Relaxed structures from a DFT study of a free-standing (100) film of 10 cation layers cut from tetragonal (P42/nmc) Hf0.5Zr0.5O2; indexed on a 3.6 × 3.6 × 5.2 Å cell, Hf and Zr in alternate planes, bare

They can include metastable forms, forms that only their symmetry keeps from distorting, and reference structures, such as a clean host or a free molecule. Many lattices were held, and may come from another functional. Learned potentials proposed many of the starting structures, and made any amorphous part.

A film (10 Hf, 40 O and 10 Zr atoms), relaxed in r2SCAN+rVV10:
60
Lattice="5.1805 0 0 0 7.1601 0 0 0 31.2" pbc="T T F"
O 3.167 5.314 6.985
O 0.981 1.579 7.3
O 3.423 1.807 7.548
Zr 2.314 3.658 7.658
O 0.873 5.422 7.688
Hf 2.225 7.094 7.711
Hf 4.907 1.742 8.915
O 3.643 6.95 9.198
O 1.022 3.371 9.32
O 3.62 3.772 9.261
O 1.062 0.154 9.448
Zr 5.154 5.341 9.451
O 4.149 1.749 10.928
O 1.477 5.306 10.942
Hf 2.598 3.55 11.141
Zr 2.586 0.02 11.153
O 4.012 5.394 11.274
O 1.64 1.813 11.427
Zr 0.005 1.781 12.834
O 1.082 7.047 12.834
O 3.679 3.454 12.875
O 1.099 3.674 12.947
O 3.678 0.126 12.951
Hf 5.167 5.357 12.958
O 1.518 1.742 14.617
Hf 2.606 0.015 14.711
Zr 2.58 3.558 14.699
O 4.099 5.324 14.662
O 4.125 1.849 14.752
O 1.528 5.422 14.79
O 1.061 3.538 16.41
O 3.645 7.112 16.449
Hf 5.164 1.786 16.489
O 3.671 3.636 16.538
Zr 0.009 5.402 16.501
O 1.071 0.059 16.583
O 4.091 1.674 18.25
Hf 2.602 3.603 18.242
O 1.49 5.286 18.254
O 4.09 5.506 18.325
Zr 2.584 0.019 18.366
O 1.507 1.913 18.366
O 0.948 7.148 19.773
O 3.757 3.567 19.927
Zr 0.003 1.78 20.048
Hf 5.171 5.41 20.06
O 3.62 0.051 20.272
O 1.112 3.654 20.259
Zr 2.614 3.619 21.75
O 1.526 1.646 21.752
O 4.149 5.189 21.939
O 1.566 5.59 21.88
O 4.125 2.01 22.002
Hf 2.861 0.058 22.286
Hf 0.363 1.866 23.489
O 1.715 3.538 23.513
Zr 0.274 5.304 23.542
O 4.344 7.154 23.653
O 1.606 0.22 23.9
O 4.602 3.647 24.215

A film (10 Hf, 40 O and 10 Zr atoms), relaxed in r2SCAN+rVV10:
60
Lattice="5.1805 0 0 0 7.1601 0 0 0 30.7" pbc="T T F"
O 5.179 1.767 6.994
O 0.017 5.402 7.001
O 2.435 1.779 7.056
O 2.441 5.393 7.069
Hf 1.148 0.016 7.393
Zr 1.148 3.572 7.367
Zr 3.805 5.383 8.549
Hf 3.793 1.787 8.552
O 4.942 0.023 8.845
O 4.913 3.567 8.79
O 2.432 0.025 8.942
O 2.409 3.564 8.942
O 3.433 1.817 10.683
O 3.399 5.353 10.69
O 0.922 1.813 10.835
O 0.881 5.353 10.802
Hf 1.942 3.593 11.012
Zr 1.911 7.153 11.008
Hf 4.609 5.364 12.344
Zr 4.635 1.804 12.352
O 0.458 7.145 12.538
O 0.511 3.604 12.578
O 3.169 3.601 12.62
O 3.13 7.145 12.627
O 4.012 1.776 14.397
O 4.056 5.391 14.391
O 1.481 1.771 14.458
O 1.535 5.394 14.501
Hf 2.551 0.013 14.662
Zr 2.518 3.573 14.651
Hf 0.036 1.783 16.038
Zr 0.07 5.384 16.049
O 1.106 0.026 16.242
O 1.052 3.562 16.198
O 3.756 0.019 16.303
O 3.711 3.565 16.309
O 4.636 1.811 18.072
O 2.074 5.351 18.121
O 4.597 5.355 18.08
O 2.127 1.811 18.161
Zr 3.131 7.152 18.347
Hf 3.157 3.592 18.355
Zr 0.674 1.803 19.692
Hf 0.644 5.362 19.687
O 1.704 3.603 19.897
O 1.663 7.143 19.864
O 4.367 3.602 20.01
O 4.333 7.139 20.017
O 0.155 1.77 21.757
O 0.177 5.391 21.758
O 2.825 1.773 21.854
O 2.854 5.389 21.909
Hf 3.974 0.008 22.148
Zr 3.963 3.573 22.151
Hf 1.44 1.78 23.306
Zr 1.44 5.384 23.332
O 0.153 0.017 23.644
O 0.147 3.562 23.63
O 2.589 0.028 23.706
O 2.571 3.554 23.7
